Relaxed structures from a DFT study of CH3CH2CH3 adsorbed on W(110)

They can include metastable forms and reference structures, such as a clean host or a free molecule. Learned potentials proposed many of the starting structures, and made any amorphous part.

A slab (C3H8W64), relaxed in rev-vdW-DF2 with the first 32 atoms held:
75
Lattice="10.9878 0 0 -3.6626 10.3594 0 0 0 25" pbc="T T F"
W 0 0 6
W 2.747 0 6
W 5.494 0 6
W 8.241 0 6
W -0.916 2.59 6
W 1.831 2.59 6
W 4.578 2.59 6
W 7.325 2.59 6
W -1.831 5.18 6
W 0.916 5.18 6
W 3.663 5.18 6
W 6.41 5.18 6
W -2.747 7.769 6
W 0 7.769 6
W 2.747 7.769 6
W 5.494 7.769 6
W 0.916 1.295 8.243
W 3.663 1.295 8.243
W 6.41 1.295 8.243
W 9.156 1.295 8.243
W 0 3.885 8.243
W 2.747 3.885 8.243
W 5.494 3.885 8.243
W 8.241 3.885 8.243
W -0.916 6.475 8.243
W 1.831 6.475 8.243
W 4.578 6.475 8.243
W 7.325 6.475 8.243
W -1.831 9.064 8.243
W 0.916 9.064 8.243
W 3.663 9.064 8.243
W 6.41 9.064 8.243
W 0 0.001 10.49
W 2.747 0 10.489
W 5.493 0.001 10.488
W 8.241 0 10.488
W -0.916 2.59 10.487
W 1.833 2.589 10.491
W 4.578 2.589 10.489
W 7.326 2.59 10.488
W -1.832 5.18 10.489
W 0.915 5.18 10.487
W 3.662 5.18 10.49
W 6.409 5.179 10.49
W -2.746 7.77 10.49
W 0 7.769 10.488
W 2.747 7.77 10.488
W 5.494 7.77 10.491
W 0.906 1.292 12.654
W 3.668 1.291 12.668
W 6.415 1.297 12.654
W 9.153 1.295 12.656
W -0.002 3.886 12.654
W 2.746 3.894 12.654
W 5.499 3.889 12.652
W 8.242 3.885 12.658
W -0.915 6.473 12.658
W 1.83 6.478 12.656
W 4.579 6.477 12.659
W 7.325 6.475 12.661
W -1.834 9.058 12.652
W 0.915 9.059 12.654
W 3.661 9.065 12.658
W 6.408 9.063 12.659
H 3.565 1.362 15.015
H 1.073 1.543 15.457
H 2.579 3.658 15.455
C 3.17 1.645 16.031
H 4.261 3.54 16.039
H -1.927 10.354 16.047
C 1.766 1.085 16.191
C 3.241 3.155 16.188
H 3.869 1.148 16.724
H 1.362 1.313 17.191
H 2.898 3.465 17.188

A slab (C3H8W64), relaxed in rev-vdW-DF2 with the first 32 atoms held:
75
Lattice="10.9878 0 0 -3.6626 10.3594 0 0 0 25" pbc="T T F"
W 0 0 6
W 2.747 0 6
W 5.494 0 6
W 8.241 0 6
W -0.916 2.59 6
W 1.831 2.59 6
W 4.578 2.59 6
W 7.325 2.59 6
W -1.831 5.18 6
W 0.916 5.18 6
W 3.663 5.18 6
W 6.41 5.18 6
W -2.747 7.769 6
W 0 7.769 6
W 2.747 7.769 6
W 5.494 7.769 6
W 0.916 1.295 8.243
W 3.663 1.295 8.243
W 6.41 1.295 8.243
W 9.156 1.295 8.243
W 0 3.885 8.243
W 2.747 3.885 8.243
W 5.494 3.885 8.243
W 8.241 3.885 8.243
W -0.916 6.475 8.243
W 1.831 6.475 8.243
W 4.578 6.475 8.243
W 7.325 6.475 8.243
W -1.831 9.064 8.243
W 0.916 9.064 8.243
W 3.663 9.064 8.243
W 6.41 9.064 8.243
W 0 0 10.488
W 2.747 0 10.489
W 5.494 0.001 10.49
W 8.242 0 10.49
W -0.917 2.591 10.491
W 1.832 2.59 10.488
W 4.577 2.59 10.488
W 7.325 2.591 10.489
W -1.832 5.179 10.489
W 0.916 5.179 10.49
W 3.663 5.18 10.488
W 6.41 5.179 10.488
W -2.747 7.77 10.488
W -0.001 7.769 10.49
W 2.747 7.769 10.491
W 5.494 7.769 10.488
W 0.917 1.294 12.654
W 3.661 1.295 12.658
W 6.404 1.291 12.652
W 9.157 1.286 12.654
W 0.009 3.887 12.654
W 2.751 3.885 12.656
W 5.489 3.883 12.653
W 8.235 3.889 12.668
W -0.913 6.481 12.652
W 1.833 6.476 12.659
W 4.579 6.474 12.658
W 7.325 6.48 12.654
W -1.832 9.066 12.658
W 0.916 9.064 12.661
W 3.662 9.062 12.659
W 6.41 9.061 12.656
H 8.334 3.823 15.012
H 9.306 1.531 15.483
H -0.169 3.651 15.481
C 8.715 3.551 16.036
H 7.622 1.658 16.057
H -0.839 5.202 16.052
C 8.642 2.042 16.207
C -0.87 4.114 16.205
H 8.009 4.056 16.716
H 8.978 1.744 17.213
H -0.477 3.894 17.21

A slab (C3H8W64), relaxed in rev-vdW-DF2 with the first 32 atoms held:
75
Lattice="10.9878 0 0 -3.6626 10.3594 0 0 0 25" pbc="T T F"
W 0 0 6
W 2.747 0 6
W 5.494 0 6
W 8.241 0 6
W -0.916 2.59 6
W 1.831 2.59 6
W 4.578 2.59 6
W 7.325 2.59 6
W -1.831 5.18 6
W 0.916 5.18 6
W 3.663 5.18 6
W 6.41 5.18 6
W -2.747 7.769 6
W 0 7.769 6
W 2.747 7.769 6
W 5.494 7.769 6
W 0.916 1.295 8.243
W 3.663 1.295 8.243
W 6.41 1.295 8.243
W 9.156 1.295 8.243
W 0 3.885 8.243
W 2.747 3.885 8.243
W 5.494 3.885 8.243
W 8.241 3.885 8.243
W -0.916 6.475 8.243
W 1.831 6.475 8.243
W 4.578 6.475 8.243
W 7.325 6.475 8.243
W -1.831 9.064 8.243
W 0.916 9.064 8.243
W 3.663 9.064 8.243
W 6.41 9.064 8.243
W -0.001 0 10.489
W 2.746 -0.001 10.49
W 5.494 0 10.489
W 8.24 0 10.488
W -0.915 2.59 10.488
W 1.831 2.59 10.491
W 4.579 2.591 10.49
W 7.325 2.589 10.488
W -1.832 5.181 10.489
W 0.916 5.179 10.488
W 3.662 5.181 10.489
W 6.41 5.18 10.489
W -2.747 7.769 10.489
W 0.001 7.769 10.488
W 2.747 7.77 10.488
W 5.495 7.769 10.49
W 0.917 1.297 12.658
W 3.663 1.295 12.661
W 6.41 1.294 12.658
W 9.156 1.298 12.656
W -0.001 3.886 12.657
W 2.745 3.883 12.659
W 5.492 3.879 12.652
W 8.241 3.879 12.653
W -0.91 6.477 12.653
W 1.829 6.475 12.657
W 4.569 6.472 12.653
W 7.33 6.472 12.67
W -1.826 9.069 12.652
W 0.918 9.064 12.658
W 3.662 9.065 12.655
W 6.409 9.074 12.653
H 7.262 6.525 14.98
H 4.803 6.691 15.575
H 6.319 8.805 15.562
C 6.929 6.77 16.029
H -2.958 8.658 16.042
H 5.495 5.122 16.064
C 5.535 6.205 16.248
C 7.018 8.273 16.236
H 7.668 6.244 16.657
H 5.196 6.391 17.28
H 6.739 8.543 17.267

A slab (C3H8W64), relaxed in rev-vdW-DF2 with the first 32 atoms held:
75
Lattice="10.9878 0 0 -3.6626 10.3594 0 0 0 25" pbc="T T F"
W 0 0 6
W 2.747 0 6
W 5.494 0 6
W 8.241 0 6
W -0.916 2.59 6
W 1.831 2.59 6
W 4.578 2.59 6
W 7.325 2.59 6
W -1.831 5.18 6
W 0.916 5.18 6
W 3.663 5.18 6
W 6.41 5.18 6
W -2.747 7.769 6
W 0 7.769 6
W 2.747 7.769 6
W 5.494 7.769 6
W 0.916 1.295 8.243
W 3.663 1.295 8.243
W 6.41 1.295 8.243
W 9.156 1.295 8.243
W 0 3.885 8.243
W 2.747 3.885 8.243
W 5.494 3.885 8.243
W 8.241 3.885 8.243
W -0.916 6.475 8.243
W 1.831 6.475 8.243
W 4.578 6.475 8.243
W 7.325 6.475 8.243
W -1.831 9.064 8.243
W 0.916 9.064 8.243
W 3.663 9.064 8.243
W 6.41 9.064 8.243
W 0 0 10.488
W 2.748 -0.001 10.489
W 5.493 0 10.489
W 8.241 -0.001 10.489
W -0.916 2.59 10.491
W 1.831 2.59 10.488
W 4.578 2.591 10.488
W 7.325 2.589 10.49
W -1.831 5.181 10.49
W 0.916 5.179 10.489
W 3.663 5.179 10.488
W 6.41 5.179 10.489
W -2.748 7.77 10.488
W 0 7.77 10.489
W 2.745 7.771 10.49
W 5.494 7.769 10.488
W 0.917 1.294 12.658
W 3.663 1.301 12.653
W 6.412 1.301 12.652
W 9.158 1.296 12.658
W -0.001 3.883 12.658
W 2.748 3.882 12.656
W 5.493 3.886 12.658
W 8.241 3.885 12.661
W -0.92 6.47 12.652
W 1.832 6.465 12.653
W 4.579 6.474 12.655
W 7.324 6.475 12.658
W -1.837 9.062 12.653
W 0.911 9.068 12.67
W 3.672 9.067 12.653
W 6.412 9.065 12.656
H 0.99 9.016 14.984
H 1.942 6.734 15.549
H 3.456 8.848 15.547
H 0.236 6.879 16.05
C 1.336 8.768 16.029
H 6.434 0.057 16.051
C 1.251 7.264 16.233
C 2.733 9.332 16.232
H 0.606 9.291 16.669
H 1.543 6.991 17.259
H 3.087 9.141 17.258

A slab (C3H8W64), relaxed in rev-vdW-DF2 with the first 32 atoms held:
75
Lattice="10.9878 0 0 -3.6626 10.3594 0 0 0 25" pbc="T T F"
W 0 0 6
W 2.747 0 6
W 5.494 0 6
W 8.241 0 6
W -0.916 2.59 6
W 1.831 2.59 6
W 4.578 2.59 6
W 7.325 2.59 6
W -1.831 5.18 6
W 0.916 5.18 6
W 3.663 5.18 6
W 6.41 5.18 6
W -2.747 7.769 6
W 0 7.769 6
W 2.747 7.769 6
W 5.494 7.769 6
W 0.916 1.295 8.243
W 3.663 1.295 8.243
W 6.41 1.295 8.243
W 9.156 1.295 8.243
W 0 3.885 8.243
W 2.747 3.885 8.243
W 5.494 3.885 8.243
W 8.241 3.885 8.243
W -0.916 6.475 8.243
W 1.831 6.475 8.243
W 4.578 6.475 8.243
W 7.325 6.475 8.243
W -1.831 9.064 8.243
W 0.916 9.064 8.243
W 3.663 9.064 8.243
W 6.41 9.064 8.243
W 0 0 10.488
W 2.746 0 10.488
W 5.494 0.001 10.489
W 8.239 0.001 10.49
W -0.915 2.589 10.489
W 1.831 2.59 10.488
W 4.579 2.589 10.488
W 7.324 2.589 10.489
W -1.832 5.179 10.49
W 0.916 5.18 10.491
W 3.662 5.179 10.488
W 6.409 5.181 10.488
W -2.747 7.769 10.489
W 0 7.77 10.49
W 2.748 7.769 10.489
W 5.494 7.769 10.488
W 0.918 1.295 12.657
W 3.657 1.293 12.653
W 6.405 1.298 12.67
W 9.165 1.297 12.653
W 0.002 3.886 12.659
W 2.748 3.884 12.657
W 5.494 3.891 12.653
W 8.243 3.891 12.652
W -0.916 6.475 12.661
W 1.83 6.473 12.658
W 4.579 6.472 12.657
W 7.324 6.476 12.658
W -1.833 9.065 12.658
W 0.911 9.06 12.652
W 3.663 9.055 12.653
W 6.411 9.064 12.655
H 6.47 1.253 14.984
H 8.934 1.101 15.564
H 3.767 9.338 15.56
C 6.811 1.01 16.031
H 8.236 2.666 16.058
H 2.059 9.475 16.052
C 8.203 1.582 16.242
C 3.07 9.865 16.239
H 6.073 1.531 16.665
H 8.55 1.397 17.271
H 3.358 9.597 17.267
